Relaxed structures: amorphous As17Ge15Sb5Te63

A learned potential made each cell by melting and quenching, and DFT then relaxed it at 0 K.

A cell of the glass, with its volume free (As17Ge15Sb5Te63), relaxed in r2SCAN+rVV10:
100
Lattice="15.0352 0 0 0 15.0352 0 0 0 15.0352" pbc="T T T"
Te 8.414 0.585 0.022
Te 13.253 7.268 0.001
Ge 3.475 5.307 0.054
Te 9.273 6.521 0.199
Ge 9.695 9.077 0.392
Te 1.978 14.657 0.409
Te 6.31 3.038 0.633
Te 13.539 12.152 0.996
Te 1.212 4.772 1.278
Te 5.276 6.668 1.481
As 2.797 12.447 1.642
Te 9.07 12.374 2.129
Ge 10.55 2.985 2.179
Te 0.798 8.792 2.161
Te 12.829 4.262 2.32
Ge 0.61 11.406 2.361
As 11.067 9.616 2.481
Ge 9.153 6.568 2.833
As 10.644 0.641 3.034
Te 4.965 2.55 2.991
Te 14.469 0.367 3.215
As 7.193 13.869 3.251
Ge 4.759 5.134 3.542
Te 4.189 10.142 3.478
Te 8.683 4.132 3.602
Te 7.275 8.139 3.609
As 11.324 7.447 3.66
As 9.276 10.514 4.004
As 8.432 0.825 4.183
Te 2.324 5.775 4.191
Ge 12.464 1.342 4.573
Te 3.615 14.21 4.613
Te 1.107 1.943 4.73
Sb 1.734 9.125 4.822
Te 0.268 11.606 4.917
Te 12.748 3.894 5.091
Ge 4.728 11.946 5.24
As 7.18 12.371 5.243
Te 10.834 12.499 5.153
Te 6.24 5.571 5.663
Te 14.092 7.247 5.809
As 10.354 8.292 5.859
As 9.227 0.055 6.375
Te 5.053 3.127 6.434
As 12.541 9.245 6.639
Sb 0.912 0.123 6.887
Te 12.545 0.339 6.997
Te 2.459 4.469 6.955
Te 4.507 8.507 7.016
As 7.142 13.983 7.101
Te 10.111 6.053 7.266
Te 3.709 14.982 7.353
Te 8.716 2.422 7.481
Te 3.929 11.176 7.622
Ge 0.357 6.136 7.825
Te 10.848 12.104 7.889
Sb 11.51 2.8 8.015
Te 6.975 8.551 8.193
Te 14.653 12.005 8.526
Te 8.159 12.106 8.643
Te 1.539 8.241 8.941
As 12.141 9.074 9.091
Te 0.269 1.567 9.201
Ge 11.647 6.675 9.304
Te 13.664 5.061 9.602
As 7.31 6.322 9.57
Te 2.257 3.438 9.689
Ge 14.524 9.629 9.672
As 6.124 3.048 9.848
As 9.221 0.753 10.37
Te 4.25 1.202 10.5
Te 13.453 13.359 10.602
Te 11.599 1.776 10.674
Te 5.215 5.332 10.917
As 8.459 8.036 10.994
Te 2.532 12.985 11.049
Te 6.198 14.217 10.97
Te 5.301 10.058 11.314
Te 10.319 6.231 11.606
Te 7.9 2.641 11.703
Te 9.593 13.475 11.722
Te 0.846 6.124 11.976
Te 0.129 9.917 12.258
Ge 0.27 12.566 12.256
Sb 12.615 8.234 12.49
Te 0.588 2.05 12.692
Ge 4.088 11.822 12.845
Sb 6.618 8.206 13.083
Te 3.039 7.177 13.298
Te 10.777 10.154 13.272
Te 5.664 13.781 13.608
Te 13.314 0.653 13.705
Te 4.154 3.027 13.913
Ge 0.27 4.332 13.874
Te 12.701 4.725 14.087
Te 10.574 13.913 14.265
Ge 14.859 13.702 14.435
Te 9.966 2.847 14.663
Te 2.923 10.554 14.795
Te 7.412 10.264 14.891

A cell of the glass, with its volume free (As17Ge15Sb5Te63), relaxed in r2SCAN+rVV10:
100
Lattice="15.0798 0 0 0 15.0798 0 0 0 15.0798" pbc="T T T"
As 14.032 9.824 0.025
Sb 11.649 5.891 0.435
Te 3.122 12.78 0.448
Te 7.534 0.772 0.743
Ge 5.322 4.587 0.75
Ge 12.321 11.392 0.844
Ge 4.668 10.737 0.977
Te 1.634 3.129 1.353
Te 7.013 11.715 1.353
Ge 9.532 2.366 1.464
Ge 15.057 5.113 1.508
Te 5.334 2.124 1.714
Te 9.208 6.486 1.816
Te 13.528 8.294 2.104
Te 11.476 0.897 2.412
Te 12.793 4.322 2.535
Te 1.024 7.271 2.513
Te 10.595 10.344 2.459
Te 4.861 6.397 2.61
Te 13.746 12.617 2.652
As 1.445 10.891 3.001
Te 8.705 4.137 3.234
Te 3.855 9.739 3.269
Te 9.653 14.054 3.301
Te 1.167 0.162 3.382
Te 4.614 13.497 4.212
As 12.404 11.101 4.34
Ge 2.032 12.953 4.287
Te 3.347 2.682 4.574
Ge 4.5 5.059 4.873
Te 14.588 3.155 5.044
Te 11.292 6.29 5.279
Te 0.512 9.918 5.255
Te 7.716 11.397 5.399
Te 11.203 13.211 5.428
As 14.795 0.565 5.546
Te 7.499 1.469 5.49
Te 6.776 5.311 6.114
Te 13.771 6.921 6.222
Te 2.679 6.231 6.295
Ge 5.365 12.029 6.277
Te 11.477 2.475 6.409
Sb 4.791 0.799 6.459
Te 1.053 12.478 6.651
Sb 1.78 3.564 6.895
As 10.805 9.547 7.015
Te 4.213 9.847 7.131
Te 1.63 0.303 7.371
Ge 9.184 1.772 7.473
As 10.212 5.998 7.635
Ge 8.546 10.34 7.635
As 14.044 4.932 7.985
Te 12.164 11.559 8.079
Te 7.227 8.19 8.248
Te 8.926 14.384 8.219
As 11.747 4.157 8.48
Ge 6.243 4.308 8.49
Te 5.104 13.5 8.457
Te 4.282 2.627 8.649
As 11.239 7.89 8.846
Te 14.311 10.196 9.19
Te 8.396 3.269 9.515
As 4.221 11.093 9.456
As 7.885 11.81 9.509
As 14.087 6.514 9.932
Te 12.923 14.405 10.232
Te 5.542 6.067 10.318
Te 9.088 8.006 10.376
Ge 10.394 13.888 10.391
Te 1.511 5.87 10.601
Te 2.276 8.552 10.621
Te 0.276 2.364 10.659
As 6.268 10.338 10.681
As 9.89 11.481 10.918
Te 1.939 13.184 11.028
Sb 12.591 2.034 11.316
Te 12.347 5.283 11.383
Te 13.421 10.962 11.744
Ge 1.486 0.452 12.055
Te 5.758 1.838 12.084
Te 9.315 0.399 12.192
Te 5.996 12.443 12.349
Ge 5.584 4.437 12.365
Ge 8.494 11.943 12.939
As 13.207 8.671 13.059
Te 10.641 8.182 13.217
Te 2.126 9.125 13.353
Te 3.551 1.158 13.564
Sb 1.068 12.207 13.605
As 1.387 3.551 13.83
Te 3.514 5.198 13.87
Te 11.949 13.074 13.986
Te 14.693 5.564 14.052
Te 12.805 1.831 14.168
Te 7.249 5.39 14.189
Te 4.783 8.891 14.155
As 9.439 13.859 14.216
Te 10.425 3.485 14.257
Te 0.268 15.018 14.309
Te 8.635 9.98 14.714

A cell of the glass, with its volume free (As17Ge15Sb5Te63), relaxed in r2SCAN+rVV10:
100
Lattice="14.9748 0 0 0 14.9748 0 0 0 14.9748" pbc="T T T"
Ge 8.144 5.963 0.065
Te 12.44 13.62 0.573
As 6.051 2.808 0.655
Te 0.116 12.849 0.692
Te 10.537 5.823 1.14
Ge 5.198 4.921 1.633
Te 3.338 0.086 1.914
As 6.797 6.76 2.003
Te 8.642 9.809 2.038
Sb 1.199 2.868 2.196
Te 6.248 0.328 2.301
Te 14.159 4.848 2.321
Te 9.343 14.932 2.278
Te 12.623 8.142 2.834
Te 8.894 2.985 2.895
Te 4.68 11.099 2.987
Te 1.749 7.95 3.367
Te 0.517 12.355 3.436
Te 3.418 4.292 3.454
Ge 3.048 13.152 3.645
Te 8.587 5.807 3.671
Ge 10.683 9.67 3.663
Te 11.799 12.044 3.911
As 6.74 2.308 4.295
Te 0.408 1.346 4.504
Sb 14.548 9.331 4.587
Te 11.903 0.602 4.673
Te 6.433 13.55 4.662
Te 12.625 4.677 4.844
As 9.6 14.342 4.855
As 1.445 5.995 5.073
Te 5.263 7.531 5.272
Ge 4.531 10.041 5.396
As 7.666 0.638 5.863
Te 9.628 8.98 5.914
Ge 4.053 13.758 5.948
Te 3.909 1.466 5.991
Ge 13.982 2.89 6.075
Te 2.247 10.735 6.404
Ge 12.059 12.076 6.52
Te 14.515 7.234 6.624
Te 3.421 6.365 6.909
As 12.328 1.359 7.138
Te 6.839 3.953 7.128
Te 6.41 11.034 7.071
As 14.366 12.884 7.06
Te 11.923 9.609 7.392
Te 9.46 2.95 7.494
Te 0.676 3.939 7.825
Te 10.985 5.232 7.786
Te 10.214 13.409 7.847
Sb 1.858 1.347 7.976
Ge 5.457 13.492 8.232
Ge 5.79 1.676 8.263
Sb 1.324 8.84 8.315
As 13.782 14.81 8.505
As 6.593 8.855 8.642
Te 14.442 10.997 9
Te 3.08 13.362 9.496
As 12.069 13.476 9.739
Te 8.667 9.808 9.823
Te 3.593 2.563 9.899
Te 9.978 6.268 10.134
Te 4.51 9.784 10.084
Te 7.331 13.107 10.412
Te 13.645 7.915 10.497
Te 7.315 2.333 10.77
Te 6.401 6.207 10.759
Ge 3.763 0.211 11.252
Te 2.2 6.326 11.327
Te 10.908 0.166 11.432
Te 14.242 3.001 11.508
Ge 4.44 7.686 11.632
Te 11.675 9.72 11.744
Ge 6.239 0.141 11.751
Te 10.378 4.056 11.93
Te 14.864 13.735 11.915
Te 1.832 10.47 12.062
Ge 0.561 8.171 12.231
Sb 7.021 10.892 12.256
As 5.814 4.069 12.352
Ge 13.256 0.753 12.464
Te 8.441 7.828 13.246
Te 2.067 14.953 13.218
Te 11.846 5.897 13.411
Te 9.636 11.494 13.435
Te 13.341 10.519 13.846
As 13.592 3.875 13.889
As 7.689 3.743 13.982
As 5.003 8.357 13.989
Te 7.282 14.643 14.057
Te 3.871 2.412 14.226
Te 5.489 12.5 14.282
Te 10.532 1.955 14.429
Te 4.067 5.888 14.44
Te 3.035 10.069 14.519
Te 14.447 8.051 14.634
Te 0.759 5.075 14.684
As 10.053 9.261 14.827
As 12.954 1.172 14.933

A cell of the glass, with its volume free (As17Ge15Sb5Te63), relaxed in r2SCAN+rVV10:
100
Lattice="14.9198 0 0 0 14.9198 0 0 0 14.9198" pbc="T T T"
Ge 8.08 5.706 0.145
Te 6.141 12.737 0.148
Te 3.069 0.005 0.345
Sb 1.631 3.163 0.448
Te 6.16 9.336 0.621
Sb 13.614 14.452 1.011
Te 5.581 6.524 1.146
Te 10.235 9.397 1.175
As 8.159 0.387 1.57
As 9.966 2.089 1.688
Te 14.162 8.572 1.685
As 1.601 12.223 1.721
Te 10.018 13.451 1.721
Te 4.279 3.701 1.991
Te 8.332 4.078 2.398
Ge 8.038 9.342 2.617
Te 4.043 11.949 2.71
Te 12.827 4.639 2.811
Te 0.432 2.278 2.901
Te 3.274 8.934 2.943
Ge 12.182 9.869 2.889
Ge 0.963 10.132 2.869
Te 1.718 6.315 3.144
Sb 10.349 6.101 3.341
Te 7.478 11.643 3.689
Te 6.74 0.363 3.846
As 2.765 1.548 3.912
Te 13.073 12.209 3.949
Te 11.248 1.261 3.985
Te 7.485 7.346 4.136
As 3.799 5.017 4.239
As 12.431 3.373 5.067
Te 11.502 8.583 5.127
As 0.135 10.93 5.063
Te 1.954 14.336 5.231
Sb 8.363 2.154 5.36
As 2.416 3.378 5.564
Te 0.624 6.786 5.712
Te 14.171 14.738 5.838
Te 10.44 4.921 5.916
Ge 13.994 8.85 5.889
As 6.601 10.478 5.872
As 4.094 10.353 6.029
Te 10.685 13.699 5.985
Te 6.567 4.031 6.731
Te 4.099 7.931 6.961
As 6.346 12.66 7.038
Te 9.931 11.099 7.09
Ge 4.231 2.987 7.209
Te 9.031 0.402 7.525
Te 8.466 7.89 7.762
Te 4.372 0.468 7.948
As 4.314 11.69 8.148
Te 14.751 13.079 8.199
Te 14.501 8.583 8.436
Te 12.221 1.869 8.452
Ge 6.049 8.316 8.634
Te 14.343 3.793 8.79
Te 1.412 1.753 8.857
Te 8.12 12.066 8.939
Te 2.027 5.706 9.019
Te 12.215 6.708 9.013
As 3.325 3.477 9.483
Te 9.805 4.861 9.54
Te 6.48 1.327 9.722
As 5.66 10.488 9.814
As 12.702 10.955 10.099
Te 5.952 6.279 10.34
Te 9.421 8.803 10.312
Sb 13.692 14.557 10.349
Te 11.236 13.144 10.591
As 11.263 3.001 10.682
Te 0.042 11.932 11.043
Te 3.493 9.527 11.115
Te 9.443 1.214 11.284
Te 3.687 13.619 11.409
Ge 1.382 5.851 11.547
Ge 8.708 6.436 11.609
Ge 12.817 7.202 11.622
Ge 5.737 0.205 11.958
Te 0.343 8.184 12.049
Te 14.339 4.225 12.123
Ge 5.229 7.962 12.251
Te 11.882 9.682 12.287
Te 7.616 13.478 12.742
Te 3.419 4.882 12.915
Te 7.496 9.174 12.958
Te 7.185 3.989 13.161
Te 11.009 6.496 13.501
Te 12.197 0.673 13.727
Ge 9.136 2.203 13.778
Ge 3.788 12.808 13.857
Ge 10.759 13.21 13.912
Te 0.578 0.38 13.957
Te 5.18 1.845 14.002
Te 11.355 3.766 14.026
As 3.808 7.148 14.121
Te 2.077 10.948 14.364
Te 14.737 5.235 14.797
Te 13.033 11.961 14.76

A cell of the glass, with its volume free (As17Ge15Sb5Te63), relaxed in r2SCAN+rVV10:
100
Lattice="14.9973 0 0 0 14.9973 0 0 0 14.9973" pbc="T T T"
Te 7.105 7.168 0.154
As 5.783 9.456 0.217
Te 2.092 10.346 0.154
Ge 13.881 0.721 0.392
Te 6.653 13.389 0.372
Te 13.445 3.819 1.113
As 4.194 13.113 1.209
Te 10.904 7.258 1.398
Ge 4.178 0.581 1.688
Te 9.686 10.746 1.661
Te 13.918 6.534 1.869
As 2.065 1.81 2.069
Ge 9.878 4.934 2.103
Ge 11.239 12.776 2.106
Te 0.527 14.697 2.266
Ge 3.811 5.097 2.397
As 2.269 8.534 2.871
Te 13.881 9.691 2.937
Te 9.928 14.933 2.89
Te 4.703 7.62 3.016
Te 11.704 3.348 3.187
Sb 7.385 13.757 3.226
Te 1.182 5.373 3.328
Te 6.046 1.278 3.436
Te 4.834 11.753 3.424
Te 7.782 5.119 3.566
Sb 10.524 8.885 3.777
Te 2.227 10.991 3.893
Te 13.075 12.229 3.91
Ge 2.485 2.01 4.489
Te 8.028 7.902 4.622
Te 4.14 3.986 4.907
As 1.702 7.362 5.024
As 3.441 14.809 5.093
Ge 14.416 8.361 5.2
Te 0.222 2.74 5.533
Te 8.295 10.797 5.48
Te 12.492 6.7 5.883
As 10.045 2.408 6.067
Te 1.415 13.64 6.311
Te 8.374 13.998 6.278
Te 12.464 14.652 6.507
Te 9.414 4.883 6.67
Te 7.638 1.646 6.821
Ge 14.805 0.653 7
Te 2.488 9.823 7.064
Te 14.647 10.197 7.112
Te 4.518 0.569 7.392
Te 4.826 7.121 7.419
Te 0.939 5.988 7.805
Te 11.309 9.544 7.775
As 6.445 12.818 7.785
As 11.649 1.752 7.865
As 7.593 10.588 7.976
Ge 13.48 6.734 8.367
Te 5.837 4.862 8.659
Ge 2.692 13.81 8.817
Ge 2.717 7.672 8.988
As 10.123 0.315 9.216
Ge 9.916 5.072 9.204
Te 3.488 3.558 9.335
Te 0.088 1.747 9.365
Te 9.803 11.28 9.374
Te 3.769 11.401 9.387
Te 8.926 7.453 9.516
As 13.167 8.907 9.614
Te 12.428 4.8 9.856
Te 0.296 12.713 9.854
Te 7.13 13.533 10.212
Te 11.794 13.685 10.344
Te 5.513 0.847 10.354
Te 8.348 3.591 10.698
Ge 2.913 5.678 10.833
Ge 14.161 14.839 10.92
As 3.119 14.973 11.028
Te 5.935 9.008 11.058
Ge 9.973 1.648 11.253
Te 1.136 9.234 11.25
As 7.347 6.82 11.498
Te 0.468 5.079 11.628
As 12.163 7.842 11.666
Te 3.85 12.67 12.044
Te 11.669 10.311 12.491
Te 12.121 2.365 12.55
Sb 0.903 11.673 12.824
Sb 14.62 7.583 13.008
Te 8.609 0.366 13.057
Te 4.311 5.064 13.141
Te 6.839 10.691 13.101
Te 10.469 5.83 13.182
As 8.758 7.879 13.213
Te 0.519 0.184 13.272
Te 2.548 2.777 13.418
As 3.835 9.048 13.663
Te 4.725 1.167 14.196
Te 13.706 10.3 14.386
Te 2.705 6.866 14.557
Sb 10.64 1.369 14.807
Te 8.945 4.001 14.819
Te 12.188 13.651 14.768

A cell of the glass, with its volume free (As17Ge15Sb5Te63), relaxed in r2SCAN+rVV10:
100
Lattice="14.9804 0 0 0 14.9804 0 0 0 14.9804" pbc="T T T"
Ge 3.907 12.087 0.035
Ge 14.966 4.549 0.157
Te 7.621 12.452 0.393
Sb 5.927 0.815 0.643
Te 6.395 4.895 0.936
As 8.519 9.404 0.873
Te 11.209 10.165 0.973
Te 0.208 2.09 1.142
As 4.467 3.062 1.171
Te 1.6 8.665 1.236
Te 9.311 6.924 1.278
Ge 12.546 2.133 1.48
As 11.956 12.719 1.522
As 11.539 4.405 1.736
Te 8.676 1.375 1.751
Ge 4.104 9.187 1.781
Te 13.679 5.875 2.074
Te 0.608 13.353 2.184
As 4.032 11.549 2.443
Ge 6.492 11.804 2.709
Ge 8.108 3.613 2.949
As 13.759 11.544 2.896
Te 7.64 9.521 3.378
Te 12.166 0.616 3.535
Te 2.105 6.544 3.483
Te 4.703 7.603 3.733
Te 5.154 0.519 3.872
Ge 14.833 1.383 4.002
Te 10.564 4.336 4.175
As 2.505 1.034 4.378
Te 11.253 8.442 4.445
Te 10.077 12.663 4.367
Te 2.029 13.442 4.632
Te 7.418 13.428 4.572
Te 6.381 2.921 4.892
Te 0.253 8.042 4.98
Te 14.849 3.905 5.064
Te 13.456 12.025 5.489
Ge 11.179 10.706 5.733
Ge 12.091 2.349 5.765
Te 2.423 10.2 6.006
Te 9.607 1.4 6.387
Te 7.897 5.403 6.368
Te 4.838 11.524 6.575
Sb 11.872 6.851 6.718
As 2.912 1.545 6.836
Te 6.523 9.374 6.769
Te 13.945 0.474 6.855
Te 3.538 5.037 6.915
Ge 0.587 2.475 7.135
As 0.747 6.959 7.338
As 9.661 7.963 7.739
Te 2.627 14.045 7.74
As 2.679 8.426 8.035
As 10.457 14.542 8.001
Te 6.671 0.7 8.052
Sb 5.76 6.06 8.234
Te 13.691 8.418 8.214
Te 10.603 10.409 8.298
Sb 8.954 4.134 8.761
Te 12.231 3.337 9.02
Te 0.02 3.838 9.338
Ge 4.593 14.734 9.35
Te 6.373 9.125 9.546
Te 2.809 5.694 9.619
As 8.489 14.542 9.588
As 11.826 0.843 9.74
As 6.439 4.035 9.897
Te 9.976 6.553 9.953
Te 1.595 9.856 9.979
Te 7.356 11.659 10.067
Te 3.628 1.904 10.474
Te 14.006 12.562 10.534
Te 0.986 1.085 10.795
Te 9.594 1.486 11.046
Te 5.193 12.999 11.223
Te 6.217 5.776 11.833
Te 1.331 13.454 11.923
Sb 3.285 8.813 12.001
Te 13.003 9.554 12.028
Te 10.199 12.921 12.347
Te 1.453 6.66 12.463
Te 8.971 8.87 12.535
Ge 12.689 13.724 12.514
Te 13.376 1.354 12.82
Te 6.632 1.694 12.937
Te 13.616 4.335 12.922
Te 9.971 4.37 13.209
Ge 10.894 10.548 13.232
Ge 7.363 4.131 13.516
Te 3.337 3.322 13.803
Ge 10.189 6.913 13.79
As 5.901 11.224 13.813
Te 12.738 7.568 13.922
Te 1.922 10.577 13.943
Te 11.112 1.185 14.493
Te 3.242 14.517 14.511
Te 13.79 12.481 14.607
As 2.275 5.542 14.737
Te 5.705 8.738 14.695
